Relaxed structures from a DFT study of interstitial H in amorphous In-Ga-Zn oxide (In:Ga:Zn = 1:1:4)

They can include metastable forms and reference structures, such as a clean host or a free molecule. Learned potentials proposed many of the starting structures, and made any amorphous part.

A periodic cell (Ga12HIn12O84Zn48, charge +1), relaxed in r2SCAN:
157
Lattice="12.4251 0 0 0 12.4251 0 0 0 12.4251" pbc="T T T"
Zn 3.825 4.228 0.063
Zn 5.892 9.347 0.2
O 4.059 0.589 0.414
Zn 5.783 1.525 0.369
O 9.698 10.215 0.388
Zn 10.661 3.329 0.496
O 2.264 10.767 0.615
Ga 10.487 8.593 0.738
O 5.503 3.479 0.838
Zn 7.44 3.998 0.816
O 1.865 3.522 0.894
O 11.15 5.188 0.946
O 2.998 5.913 0.999
O 4.306 8.427 1.005
Ga 1.142 12.282 1.005
In 0.887 5.463 1.067
O 12.273 8.693 1.125
Zn 7.541 6.995 1.171
O 11.726 12.031 1.266
O 8.972 0.367 1.488
O 9.448 7.374 1.628
Zn 8.396 10.838 1.672
O 6.806 9.838 1.813
Zn 3.395 9.863 2.09
O 10.751 2.483 2.158
Ga 10.622 0.693 2.337
Zn 4.181 0.563 2.416
O 1.704 0.804 2.402
O 6.087 1.202 2.359
Ga 1.989 2.62 2.487
In 4.107 6.859 2.47
O 8.11 4.466 2.576
Zn 10.653 6.073 2.618
O 6.269 6.794 2.696
Zn 5.499 3.082 2.818
O 0.322 6.459 2.889
Zn 7.694 0.542 3.134
In 0.497 8.599 3.149
O 3.685 2.382 3.2
O 2.627 8.419 3.171
Zn 9.401 3.341 3.346
Zn 6.575 8.676 3.285
O 3.792 11.327 3.278
O 8.9 11.287 3.511
O 1.055 3.66 3.641
O 0.694 10.619 3.686
Zn 7.217 5.409 3.993
O 10.999 8.91 4.025
O 11.096 0.528 4.12
Zn 1.413 5.447 4.253
O 3.362 6.041 4.295
O 9.809 6.156 4.328
Zn 2.036 11.859 4.297
O 8.147 1.902 4.42
O 5.83 3.98 4.506
In 11.273 10.932 4.624
O 5.215 8.907 4.727
Zn 0.003 2.473 4.756
O 10.653 3.34 4.845
O 8.031 8.644 4.799
Zn 4.885 10.891 4.838
Ga 9.785 7.876 4.935
Ga 8.198 10.532 4.985
Zn 3.199 2.205 5.084
O 1.559 1.127 5.209
In 3.253 8.057 5.171
Zn 9.815 1.553 5.28
O 6.677 11.51 5.353
Zn 6.562 2.338 5.505
Zn 10.88 5.106 5.584
In 4.679 5.092 5.898
O 0.315 5.866 5.913
O 6.972 5.989 5.93
O 3.289 11.198 6.008
O 4.827 1.568 6.092
O 9.642 10.66 6.137
O 2.938 3.869 6.2
O 1.545 8.646 6.158
In 6.414 7.97 6.34
O 4.477 7.082 6.589
O 12.324 11.548 6.571
O 10.422 7.868 6.7
O 0.191 2.935 6.84
Zn 0.017 7.684 6.757
O 10.29 1.258 7.069
Zn 4.14 0.019 7.24
In 0.898 1.011 7.226
O 7.373 2.997 7.198
Zn 7.951 4.903 7.236
H 0.29 10.889 7.176
Zn 6.931 11.544 7.247
In 1.353 4.678 7.336
O 9.881 4.984 7.302
Zn 2.404 10.014 7.26
O 7.183 9.532 7.473
Zn 10.54 11.869 7.478
Zn 4.067 2.686 7.577
Zn 9.185 9.165 7.682
Zn 10.97 3.347 7.818
Zn 8.658 1.83 7.988
O 2.785 1.246 8.1
O 4.774 4.466 8.062
O 3.813 9.217 8.405
Zn 3.979 7.237 8.467
O 5.433 11.636 8.498
O 8.024 0.082 8.616
O 2.454 6.021 8.712
In 10.424 6.491 8.672
Zn 6.278 3.45 8.844
O 12.238 4.786 8.767
O 12.184 7.732 8.821
O 1.178 10.468 8.825
O 10.245 10.51 8.867
O 12.405 0.626 9.108
O 8.815 7.756 9.078
O 5.766 7.576 9.191
O 5.197 1.982 9.326
O 9.822 2.683 9.3
In 5.817 9.671 9.287
O 7.484 4.839 9.361
Zn 11.903 9.553 9.401
Zn 3.601 4.711 9.681
Zn 6.269 0.459 9.77
Ga 8.947 11.47 9.834
Zn 1.211 6.973 9.92
Zn 2.857 9.82 9.926
Zn 3.428 1.459 9.986
Zn 11.133 1.595 10.179
Ga 0.984 11.938 10.174
O 7.769 10.182 10.341
O 2.888 11.911 10.324
Zn 8.855 3.947 10.425
O 10.285 5.34 10.485
Ga 12.009 4.666 10.574
In 6.517 6.264 10.609
Ga 8.587 8.553 10.74
O 2.971 3.198 10.783
O 9.968 0.091 11.03
O 2.187 8.341 11.028
O 4.519 5.729 11.146
O 12.288 10.593 11.136
O 4.81 10.196 11.229
O 11.911 3 11.362
O 0.802 5.748 11.396
O 10.203 7.981 11.432
O 6.881 0.627 11.531
Zn 1.386 2.519 11.724
O 0.951 0.635 11.76
O 7.128 8.022 11.823
Ga 3.72 11.508 11.943
Zn 3.521 7.248 11.988
Zn 8.57 1.146 12.197
O 8.85 3.043 12.165
O 7.826 5.594 12.195
Zn 9.79 6.121 12.204
Zn 1.052 9.33 12.239
Ga 10.939 11.387 12.168

A periodic cell (Ga12HIn12O84Zn48, charge +1), relaxed in HSE06:
157
Lattice="12.4251 0 0 0 12.4251 0 0 0 12.4251" pbc="T T T"
Zn 3.834 4.229 0.065
Zn 5.876 9.324 0.179
O 4.06 0.572 0.406
Zn 5.776 1.518 0.372
O 9.711 10.219 0.382
Zn 10.665 3.325 0.518
O 2.26 10.772 0.615
Ga 10.489 8.6 0.724
O 5.508 3.479 0.841
Zn 7.449 4.004 0.825
O 1.856 3.527 0.904
O 11.164 5.185 0.944
O 2.996 5.911 1.007
O 4.288 8.425 1.005
Ga 1.145 12.291 0.996
In 0.893 5.458 1.058
O 12.269 8.709 1.121
Zn 7.549 7.005 1.168
O 11.733 12.038 1.254
O 8.974 0.36 1.465
O 9.461 7.38 1.616
Zn 8.379 10.836 1.638
O 6.806 9.807 1.779
Zn 3.383 9.867 2.099
O 10.735 2.458 2.171
Ga 10.608 0.667 2.334
Zn 4.175 0.563 2.407
O 1.703 0.81 2.39
O 6.077 1.208 2.358
Ga 1.985 2.62 2.489
In 4.098 6.867 2.463
O 8.097 4.454 2.596
Zn 10.68 6.099 2.607
O 6.251 6.8 2.684
Zn 5.484 3.078 2.82
O 0.344 6.473 2.865
Zn 7.681 0.549 3.13
In 0.501 8.607 3.129
O 3.674 2.377 3.203
O 2.624 8.416 3.174
Zn 6.572 8.682 3.271
O 3.8 11.331 3.281
Zn 9.388 3.317 3.358
O 8.793 11.305 3.478
O 1.071 3.671 3.642
O 0.724 10.602 3.718
Zn 7.179 5.408 3.984
O 11.018 8.927 4.023
O 11.055 0.459 4.109
Zn 1.416 5.462 4.247
O 3.371 6.053 4.288
O 9.85 6.182 4.319
Zn 2.056 11.862 4.316
O 8.147 1.901 4.428
O 5.802 3.987 4.518
O 5.21 8.901 4.714
In 11.334 10.914 4.671
Zn 0.027 2.528 4.792
O 8.042 8.652 4.786
Zn 4.885 10.888 4.846
O 10.659 3.336 4.856
Ga 9.8 7.894 4.927
Ga 8.198 10.54 4.974
Zn 3.198 2.215 5.089
O 1.549 1.137 5.22
In 3.261 8.045 5.162
Zn 9.833 1.535 5.264
O 6.672 11.48 5.394
Zn 6.567 2.358 5.517
Zn 10.868 5.115 5.584
In 4.663 5.093 5.903
O 0.323 5.86 5.915
O 6.984 5.997 5.926
O 3.297 11.207 6.019
O 4.826 1.578 6.096
O 9.656 10.663 6.104
O 2.929 3.884 6.209
O 1.572 8.62 6.159
In 6.423 7.97 6.291
O 4.498 7.081 6.573
O 12.344 11.551 6.612
O 10.431 7.882 6.688
Zn 0.026 7.679 6.754
O 0.2 2.943 6.863
O 10.28 1.256 7.063
Zn 4.152 0.027 7.249
In 0.902 1.026 7.233
O 7.384 3.006 7.208
Zn 2.406 10.006 7.248
In 1.348 4.69 7.341
Zn 7.953 4.915 7.251
O 9.887 5.003 7.312
H 0.302 10.936 7.267
Zn 6.942 11.499 7.277
O 7.178 9.484 7.477
Zn 10.527 11.866 7.46
Zn 4.065 2.686 7.573
Zn 9.183 9.147 7.681
Zn 10.969 3.361 7.823
Zn 8.664 1.824 7.992
O 2.782 1.248 8.097
O 4.764 4.466 8.057
Zn 3.988 7.236 8.448
O 3.807 9.213 8.403
O 5.436 11.613 8.51
O 8.03 0.073 8.622
O 2.455 6.016 8.707
In 10.436 6.492 8.682
Zn 6.269 3.452 8.829
O 12.249 4.791 8.779
O 12.179 7.73 8.818
O 1.164 10.478 8.808
O 10.236 10.507 8.852
O 12.423 0.645 9.112
O 8.828 7.739 9.076
O 5.195 1.973 9.316
O 9.827 2.687 9.3
O 5.735 7.577 9.256
In 5.803 9.654 9.288
O 7.466 4.833 9.387
Zn 11.898 9.558 9.392
Zn 3.598 4.714 9.688
Zn 6.272 0.456 9.765
Ga 8.947 11.458 9.834
Zn 1.208 6.963 9.915
Zn 2.846 9.817 9.914
Zn 3.426 1.464 9.978
Zn 11.135 1.597 10.18
Ga 0.98 11.942 10.17
O 7.771 10.167 10.326
O 2.876 11.9 10.322
Zn 8.864 3.954 10.43
O 10.292 5.346 10.484
Ga 12.006 4.665 10.581
In 6.507 6.25 10.629
Ga 8.578 8.537 10.727
O 2.968 3.194 10.784
O 9.973 0.08 11.018
O 2.176 8.341 11.022
O 12.288 10.602 11.127
O 4.517 5.72 11.156
O 4.799 10.196 11.223
O 11.91 3.003 11.367
O 0.797 5.745 11.399
O 10.192 7.984 11.429
O 6.883 0.647 11.524
Zn 1.383 2.528 11.732
O 0.964 0.637 11.755
O 7.13 8.008 11.812
Ga 3.709 11.5 11.935
Zn 3.508 7.244 11.989
Zn 8.576 1.15 12.184
O 8.859 3.047 12.17
O 7.827 5.598 12.204
Zn 9.794 6.122 12.207
Zn 1.05 9.342 12.232
Ga 10.942 11.392 12.165

A periodic cell (Ga12HIn12O84Zn48, charge -1), relaxed in r2SCAN:
157
Lattice="12.4251 0 0 0 12.4251 0 0 0 12.4251" pbc="T T T"
Zn 0.898 9.497 0.043
Zn 4.099 4.369 0.081
Zn 5.911 9.362 0.312
O 4.079 0.598 0.444
Zn 5.777 1.596 0.38
Zn 10.722 3.346 0.526
O 2.31 3.468 0.483
O 9.666 10.2 0.495
O 2.257 10.906 0.614
Ga 1.105 12.402 0.818
Zn 7.535 4.005 0.88
Ga 10.498 8.608 0.921
O 5.633 3.498 0.962
O 3.127 5.964 0.953
O 4.231 8.5 0.965
O 11.206 5.174 1.072
In 0.984 5.335 1.21
Zn 7.592 6.981 1.248
O 11.72 12.068 1.153
O 12.245 8.766 1.373
O 8.973 0.365 1.501
O 9.475 7.356 1.762
Zn 8.364 10.858 1.751
O 6.762 9.899 1.94
Ga 2.257 2.653 2.13
Zn 3.313 9.975 2.09
O 1.477 0.99 2.238
O 10.866 2.467 2.182
Ga 10.633 0.671 2.271
Zn 4.42 0.504 2.435
O 6.222 1.209 2.38
In 4.096 7.011 2.517
O 8.128 4.495 2.654
Zn 10.795 6.116 2.737
O 6.281 6.845 2.717
Zn 5.594 3.088 2.891
O 1.134 3.853 2.977
O 0.432 6.471 2.998
O 3.766 2.325 3.067
Zn 7.777 0.552 3.247
O 2.703 8.569 3.25
O 3.712 11.438 3.345
Zn 9.454 3.379 3.352
In 0.565 8.573 3.427
Zn 6.622 8.684 3.389
O 0.635 10.677 3.635
O 8.908 11.293 3.593
Zn 1.831 12.119 3.881
O 11.128 0.537 4.033
Zn 0.026 2.436 4.021
Zn 7.202 5.47 4.053
O 10.979 8.907 4.109
O 8.276 1.98 4.437
Zn 1.57 5.323 4.37
O 9.833 6.131 4.394
O 3.443 6.26 4.353
O 5.821 4.073 4.518
In 11.228 10.953 4.647
O 10.853 3.324 4.724
O 5.302 8.944 4.819
O 1.504 1.306 4.934
O 8.06 8.634 4.878
Zn 4.825 10.962 4.911
Zn 3.238 2.276 4.991
Ga 9.794 7.846 5.018
Ga 8.209 10.519 5.082
Zn 9.982 1.597 5.289
In 3.288 8.332 5.349
Zn 6.638 2.425 5.447
O 6.668 11.499 5.388
Zn 10.879 5.02 5.633
O 4.906 1.532 5.686
O 2.659 4.039 5.666
O 1.216 8.533 5.805
In 4.528 5.109 5.903
O 0.268 5.715 5.946
O 6.955 6.006 6.009
O 3.233 10.498 6.067
O 9.66 10.661 6.21
In 6.399 7.965 6.449
O 12.385 11.557 6.406
Zn 1.348 10.249 6.75
O 4.405 7.129 6.765
Zn 12.413 7.466 6.805
O 10.392 7.787 6.795
In 0.919 0.946 6.988
O 0.168 2.826 7.024
O 10.21 1.213 7.088
O 7.224 2.915 7.266
Zn 7.847 4.795 7.294
O 9.805 4.857 7.299
Zn 6.883 11.536 7.281
Zn 4.532 2.097 7.427
In 1.334 4.462 7.35
Zn 10.787 11.862 7.542
O 7.22 9.524 7.557
O 2.867 0.702 7.736
Zn 9.207 9.151 7.74
O 4.559 4.141 7.82
Zn 3.752 11.322 7.772
Zn 10.931 3.259 7.88
Zn 8.588 1.813 7.988
H 2.383 5.64 8.134
O 3.971 9.368 8.59
O 5.484 11.578 8.605
O 7.976 0.067 8.657
In 10.417 6.376 8.675
Zn 4.095 7.369 8.652
O 12.126 4.834 8.787
O 1.085 10.371 8.776
O 12.251 7.634 8.871
O 10.278 10.49 8.886
O 12.317 0.518 8.972
Zn 5.983 3.604 9.13
O 8.93 7.752 9.195
O 5.075 1.898 9.315
O 5.936 7.569 9.317
O 9.784 2.596 9.353
O 7.504 4.774 9.35
Zn 11.858 9.439 9.444
Zn 3.478 4.664 9.546
In 5.932 9.67 9.497
Zn 3.183 1.375 9.578
Zn 6.251 0.469 9.811
O 2.342 3.087 9.822
Zn 2.612 9.66 9.813
Ga 8.968 11.461 9.791
O 3.141 6.571 10.115
Zn 1.202 6.996 10.122
Ga 0.907 11.867 10.066
Zn 11.188 1.556 10.161
O 2.838 11.849 10.243
O 7.874 10.165 10.449
Zn 8.864 3.899 10.454
Ga 11.993 4.66 10.596
O 10.251 5.32 10.568
In 6.596 6.179 10.68
O 5.048 4.715 10.832
Ga 8.654 8.517 10.86
O 9.935 0.087 11.027
O 12.215 10.598 11.13
O 1.913 8.573 11.2
Zn 1.44 2.572 11.424
O 11.898 2.985 11.376
O 4.986 10.347 11.36
O 6.884 0.764 11.532
O 0.73 5.71 11.53
O 0.929 0.681 11.568
O 10.272 7.99 11.593
O 7.155 8.021 11.927
Ga 3.722 11.561 11.867
Zn 3.313 7.399 11.962
Ga 10.85 11.347 12.145
Zn 8.592 1.151 12.198
O 8.911 3.041 12.232
O 7.91 5.603 12.266
Zn 9.891 6.119 12.308

A periodic cell (Ga12HIn12O84Zn48, charge -1), relaxed in HSE06:
157
Lattice="12.4251 0 0 0 12.4251 0 0 0 12.4251" pbc="T T T"
Zn 0.898 9.501 0.032
Zn 4.105 4.366 0.097
Zn 5.901 9.339 0.309
O 4.078 0.586 0.438
Zn 5.775 1.585 0.387
Zn 10.727 3.342 0.543
O 2.301 3.477 0.496
O 9.679 10.209 0.497
O 2.251 10.907 0.617
Ga 1.103 12.403 0.811
Zn 7.543 4.006 0.887
Ga 10.5 8.617 0.909
O 5.64 3.495 0.966
O 3.127 5.964 0.965
O 4.216 8.495 0.971
O 11.219 5.169 1.07
O 11.719 12.085 1.145
In 0.989 5.335 1.205
Zn 7.604 6.98 1.247
O 12.241 8.784 1.369
O 8.97 0.37 1.492
Zn 8.358 10.86 1.735
O 9.489 7.361 1.751
O 6.757 9.9 1.924
Ga 2.241 2.659 2.133
Zn 3.309 9.976 2.1
O 1.482 0.99 2.226
O 10.86 2.456 2.2
Ga 10.62 0.662 2.272
Zn 4.403 0.512 2.428
O 6.207 1.211 2.384
In 4.085 7.021 2.516
O 8.118 4.49 2.669
Zn 10.821 6.142 2.724
O 6.267 6.853 2.703
Zn 5.58 3.088 2.894
O 1.124 3.86 2.974
O 0.452 6.489 2.973
O 3.75 2.332 3.059
Zn 7.766 0.564 3.241
O 2.699 8.571 3.259
O 3.711 11.444 3.349
Zn 9.437 3.365 3.369
In 0.568 8.585 3.411
Zn 6.624 8.69 3.371
O 0.643 10.676 3.648
O 8.866 11.31 3.574
Zn 1.827 12.134 3.873
O 11.106 0.51 4.029
Zn 0.008 2.448 4.011
Zn 7.168 5.476 4.043
O 10.997 8.92 4.114
O 3.444 6.272 4.349
O 8.263 1.979 4.446
Zn 1.569 5.336 4.362
O 9.869 6.154 4.382
O 5.795 4.09 4.523
O 10.842 3.317 4.743
In 11.254 10.95 4.662
O 5.295 8.93 4.799
O 1.487 1.315 4.936
O 8.071 8.646 4.856
Zn 4.823 10.947 4.909
Zn 3.224 2.288 4.979
Ga 9.803 7.859 5.01
Ga 8.215 10.528 5.067
Zn 9.975 1.583 5.286
In 3.288 8.326 5.35
O 6.664 11.467 5.415
Zn 6.631 2.454 5.466
Zn 10.867 5.029 5.629
O 4.895 1.562 5.684
O 2.653 4.05 5.663
O 1.23 8.527 5.813
In 4.503 5.112 5.903
O 0.265 5.714 5.938
O 6.987 6.025 6.002
O 3.252 10.479 6.085
O 9.669 10.67 6.184
In 6.404 7.968 6.398
O 12.402 11.564 6.41
Zn 1.361 10.245 6.749
O 4.425 7.129 6.753
Zn 12.41 7.466 6.795
O 10.392 7.792 6.784
In 0.923 0.95 6.991
O 10.208 1.213 7.087
O 0.188 2.823 7.063
O 7.242 2.932 7.276
In 1.323 4.476 7.336
Zn 7.861 4.815 7.305
O 9.821 4.875 7.312
Zn 6.896 11.487 7.303
Zn 4.512 2.103 7.426
Zn 10.789 11.862 7.53
O 7.217 9.477 7.556
O 2.861 0.693 7.738
Zn 9.203 9.13 7.742
O 4.552 4.151 7.813
Zn 3.761 11.312 7.788
Zn 10.936 3.269 7.883
Zn 8.595 1.807 7.997
H 2.378 5.647 8.102
O 3.971 9.359 8.61
O 5.495 11.552 8.621
O 7.983 0.057 8.659
In 10.434 6.378 8.687
Zn 4.119 7.366 8.651
O 12.139 4.847 8.801
O 1.087 10.372 8.779
O 12.245 7.637 8.866
O 10.271 10.488 8.872
O 12.323 0.515 8.975
Zn 5.985 3.608 9.101
O 8.944 7.734 9.199
O 5.083 1.893 9.298
O 9.794 2.601 9.353
O 7.501 4.773 9.366
O 5.923 7.572 9.392
Zn 11.858 9.447 9.434
In 5.921 9.657 9.514
Zn 3.195 1.367 9.578
Zn 3.478 4.652 9.557
Zn 6.259 0.471 9.801
O 2.361 3.072 9.847
Zn 2.603 9.652 9.817
Ga 8.967 11.447 9.79
O 3.128 6.561 10.091
Zn 1.195 6.979 10.114
Ga 0.908 11.867 10.064
Zn 11.19 1.552 10.162
O 2.834 11.839 10.251
O 7.875 10.148 10.435
Zn 8.879 3.904 10.459
Ga 11.993 4.655 10.604
O 10.262 5.324 10.571
In 6.595 6.157 10.698
O 5.044 4.723 10.845
Ga 8.645 8.5 10.853
O 9.933 0.074 11.02
O 12.214 10.605 11.129
O 1.904 8.557 11.199
Zn 1.438 2.576 11.435
O 11.898 2.983 11.379
O 4.98 10.343 11.368
O 6.884 0.782 11.524
O 0.73 5.702 11.537
O 0.939 0.679 11.566
O 10.263 7.996 11.593
O 7.165 8.01 11.935
Ga 3.717 11.552 11.87
Zn 3.296 7.381 11.957
Ga 10.854 11.353 12.144
Zn 8.594 1.153 12.186
O 8.92 3.041 12.238
O 7.915 5.6 12.268
Zn 9.899 6.123 12.31

A periodic cell (Ga12HIn12O84Zn48, charge -1), relaxed in r2SCAN:
157
Lattice="12.4251 0 0 0 12.4251 0 0 0 12.4251" pbc="T T T"
Zn 4.117 4.552 0.135
O 4.075 0.555 0.325
Zn 5.664 1.72 0.277
Zn 5.912 9.222 0.269
Zn 10.796 3.391 0.481
O 2.295 10.836 0.635
O 10.036 10.207 0.669
Ga 1.281 0.049 0.75
Zn 7.579 4.197 0.821
O 1.302 3.626 0.948
O 5.687 3.665 0.867
Ga 10.662 8.499 0.877
O 11.056 5.293 0.961
O 3.004 5.961 1.019
O 11.851 12.329 0.996
In 0.791 5.703 1.065
O 4.278 8.508 1.137
O 0.047 8.42 1.179
Zn 7.552 7.206 1.342
O 8.99 0.268 1.406
O 7.149 9.22 1.703
Zn 8.498 10.62 1.695
O 9.453 7.475 1.763
O 10.708 2.511 2.131
Ga 10.648 0.713 2.175
O 6.073 1.281 2.244
Zn 3.375 9.971 2.206
Zn 4.186 0.638 2.318
O 1.661 0.913 2.271
Ga 1.907 2.756 2.389
O 8.35 4.677 2.591
Zn 10.133 5.833 2.58
In 4.061 6.9 2.611
Zn 5.497 3.153 2.763
O 6.228 6.778 2.82
O 3.662 2.497 2.939
Zn 7.63 0.523 2.997
O 0.537 6.426 3.019
Zn 9.384 3.263 3.37
In 0.625 8.494 3.378
O 2.805 8.507 3.391
O 3.767 11.498 3.368
Zn 6.59 8.654 3.489
O 0.699 10.6 3.543
O 8.37 11.218 3.475
O 10.939 0.367 3.943
O 1.347 3.558 3.935
Zn 1.851 12.067 3.882
Zn 7.217 5.447 4.013
O 11.013 8.9 3.967
O 3.442 5.718 4.178
O 8.175 1.899 4.28
O 5.926 3.953 4.438
Zn 1.519 5.454 4.374
O 9.854 6.143 4.43
In 11.316 10.874 4.603
Zn 0.037 2.504 4.839
Zn 3.095 2.438 4.861
O 10.689 3.27 4.86
Ga 9.832 7.89 4.945
O 8.091 8.627 4.937
O 5.44 9.075 4.947
O 1.608 1.111 5.104
Ga 8.053 10.543 5.116
Zn 4.743 11.708 5.114
Zn 9.812 1.416 5.176
Zn 6.551 2.254 5.347
In 3.413 8.729 5.425
O 4.782 1.312 5.489
Zn 10.968 5.064 5.586
O 6.669 11.675 5.587
In 4.68 5.128 5.756
O 1.283 8.594 5.793
O 6.866 5.966 5.959
O 0.43 5.659 6.057
O 9.652 10.693 6.055
O 3.249 10.75 6.214
O 12.336 11.549 6.383
O 3.271 3.643 6.504
O 4.297 7.112 6.475
In 6.389 7.945 6.581
O 10.501 7.84 6.703
Zn 0.099 7.483 6.801
Zn 1.325 10.277 6.768
O 0.225 2.778 6.874
O 10.149 1.246 7.001
In 0.979 0.831 7.095
O 7.145 2.96 7.125
Zn 4.201 1.833 7.227
Zn 7.885 4.826 7.193
O 9.803 4.897 7.225
Zn 6.848 11.499 7.441
Zn 10.672 11.88 7.388
In 1.47 4.418 7.558
Zn 9.27 9.193 7.626
O 7.3 9.567 7.607
Zn 10.909 3.242 7.684
Zn 8.52 1.868 7.92
O 2.816 0.686 8.081
Zn 3.712 11.296 8.097
Zn 4.004 7.2 8.398
Zn 5.835 3.712 8.558
In 10.448 6.415 8.573
O 3.988 9.179 8.585
O 7.973 0.162 8.674
O 12.099 4.844 8.676
O 5.95 7.394 8.733
O 1.081 10.377 8.72
O 2.549 5.926 8.798
O 12.239 7.688 8.828
O 10.297 10.57 8.802
O 5.496 11.472 8.813
O 12.394 0.585 9.022
O 5.072 1.96 8.987
H 0.936 2.319 9.128
O 8.97 7.794 9.066
O 9.793 2.626 9.225
O 1.621 2.973 9.344
O 7.408 4.691 9.322
Zn 11.856 9.51 9.365
In 5.976 9.484 9.551
Zn 2.553 9.503 9.74
Zn 6.207 0.563 9.774
Zn 3.289 1.912 9.773
Zn 3.828 4.763 9.8
Ga 9.032 11.574 9.758
Zn 1.221 6.869 9.948
Zn 11.13 1.574 10.125
Ga 1.043 11.919 10.069
O 2.85 11.442 10.248
Zn 8.815 3.843 10.363
O 10.183 5.32 10.441
In 6.591 6.264 10.439
Ga 11.913 4.622 10.483
O 8.019 10.317 10.522
Ga 8.694 8.61 10.696
O 10.002 0.137 11.032
O 2.09 8.268 11.12
O 12.344 10.622 11.116
O 3.395 3.359 11.174
O 4.624 6.026 11.171
O 6.916 8.194 11.224
O 11.867 2.97 11.296
O 6.883 1.108 11.406
O 0.698 5.672 11.368
O 5.046 10.261 11.4
O 1.309 0.799 11.503
O 10.215 8.017 11.54
Zn 1.493 2.821 11.606
Ga 3.758 11.452 11.844
Zn 9.751 6.151 12.139
Zn 3.534 7.386 12.089
Ga 10.973 11.401 12.121
Zn 8.571 1.236 12.22
O 8.907 3.161 12.197
O 7.773 5.907 12.287
Zn 1.071 9.41 12.336

A periodic cell (Ga12HIn12O84Zn48, charge -1), relaxed in HSE06:
157
Lattice="12.4251 0 0 0 12.4251 0 0 0 12.4251" pbc="T T T"
Zn 4.131 4.559 0.117
Zn 5.89 9.201 0.25
O 4.075 0.545 0.328
Zn 5.662 1.72 0.28
Zn 10.788 3.392 0.49
O 2.29 10.838 0.639
O 10.024 10.216 0.664
Ga 1.27 0.039 0.759
Zn 7.582 4.211 0.817
O 5.691 3.673 0.867
Ga 10.648 8.513 0.878
O 1.306 3.613 0.955
O 11.062 5.29 0.966
O 3.013 5.953 1.028
O 11.843 12.314 1.004
In 0.802 5.667 1.068
O 4.262 8.505 1.145
O 0.024 8.475 1.192
Zn 7.554 7.201 1.333
O 8.974 0.264 1.408
O 7.142 9.19 1.661
Zn 8.47 10.618 1.666
O 9.454 7.481 1.764
O 10.695 2.489 2.131
Ga 10.631 0.695 2.168
O 6.061 1.297 2.241
Zn 3.369 9.974 2.218
Zn 4.192 0.636 2.315
O 1.643 0.909 2.274
Ga 1.898 2.743 2.397
O 8.351 4.676 2.601
Zn 10.117 5.84 2.573
In 4.054 6.905 2.612
Zn 5.472 3.155 2.76
O 6.214 6.78 2.81
O 3.646 2.487 2.941
Zn 7.615 0.536 2.997
O 0.585 6.446 2.989
Zn 9.379 3.249 3.371
In 0.632 8.502 3.352
O 2.807 8.508 3.4
O 8.188 11.174 3.433
O 3.774 11.505 3.374
Zn 6.611 8.661 3.472
O 0.726 10.595 3.57
O 10.864 0.299 3.925
O 1.346 3.573 3.922
Zn 1.864 12.082 3.887
Zn 7.181 5.45 3.999
O 11.044 8.905 3.981
O 3.455 5.735 4.182
O 8.173 1.896 4.285
O 5.902 3.961 4.439
Zn 1.53 5.467 4.368
O 9.896 6.161 4.425
In 11.357 10.862 4.619
Zn 3.1 2.437 4.864
Zn 0.058 2.551 4.872
O 10.694 3.266 4.862
Ga 9.848 7.901 4.943
O 8.109 8.629 4.927
O 5.448 9.048 4.937
O 1.6 1.124 5.115
Ga 8.046 10.542 5.106
Zn 4.757 11.719 5.123
Zn 9.822 1.412 5.168
Zn 6.556 2.28 5.358
In 3.422 8.735 5.42
O 4.789 1.322 5.494
Zn 10.964 5.068 5.59
O 6.67 11.658 5.625
In 4.672 5.137 5.763
O 1.308 8.596 5.818
O 6.861 5.967 5.962
O 9.656 10.701 6.014
O 0.441 5.651 6.059
O 3.272 10.741 6.224
O 12.353 11.556 6.392
O 3.261 3.658 6.495
O 4.295 7.119 6.464
In 6.383 7.938 6.568
O 10.513 7.845 6.698
Zn 0.11 7.478 6.797
Zn 1.348 10.28 6.777
O 0.234 2.783 6.895
O 10.148 1.246 6.996
In 0.983 0.839 7.103
O 7.166 2.97 7.13
Zn 4.199 1.846 7.228
Zn 7.891 4.839 7.207
O 9.816 4.912 7.237
Zn 10.66 11.874 7.358
Zn 6.872 11.466 7.468
In 1.472 4.424 7.567
Zn 9.271 9.175 7.623
O 7.309 9.534 7.598
Zn 10.912 3.248 7.694
Zn 8.529 1.861 7.928
O 2.818 0.687 8.066
Zn 3.722 11.301 8.107
Zn 4 7.198 8.383
Zn 5.838 3.716 8.554
In 10.466 6.415 8.582
O 3.979 9.169 8.607
O 7.986 0.155 8.683
O 12.112 4.851 8.688
O 5.948 7.395 8.719
O 1.089 10.39 8.729
O 2.531 5.939 8.794
O 12.233 7.693 8.829
O 10.294 10.574 8.783
O 5.508 11.443 8.825
O 12.416 0.606 9.03
O 5.088 1.941 8.982
H 0.954 2.309 9.127
O 8.994 7.783 9.067
O 9.804 2.627 9.227
O 1.629 2.97 9.34
O 7.418 4.7 9.332
Zn 11.862 9.525 9.348
In 5.959 9.463 9.547
Zn 6.216 0.55 9.774
Zn 3.311 1.939 9.761
Zn 3.827 4.773 9.783
Zn 2.557 9.521 9.761
Ga 9.039 11.561 9.761
Zn 1.211 6.869 9.955
Zn 11.136 1.574 10.135
Ga 1.044 11.927 10.075
O 2.847 11.46 10.256
Zn 8.834 3.857 10.36
O 10.203 5.327 10.443
In 6.575 6.261 10.42
Ga 11.922 4.622 10.491
O 8.029 10.303 10.516
Ga 8.684 8.596 10.684
O 10.006 0.128 11.029
O 2.08 8.271 11.123
O 12.338 10.629 11.113
O 3.388 3.365 11.173
O 4.621 6.038 11.165
O 6.902 8.186 11.189
O 11.869 2.976 11.303
O 6.873 1.075 11.421
O 0.693 5.677 11.383
O 5.02 10.249 11.394
O 1.294 0.79 11.521
Zn 1.499 2.808 11.611
O 10.192 8.022 11.554
Ga 3.751 11.45 11.85
Zn 9.758 6.154 12.138
Zn 3.517 7.379 12.099
Ga 10.972 11.399 12.121
Zn 8.564 1.234 12.216
O 8.904 3.159 12.195
O 7.774 5.914 12.273
Zn 1.063 9.416 12.331
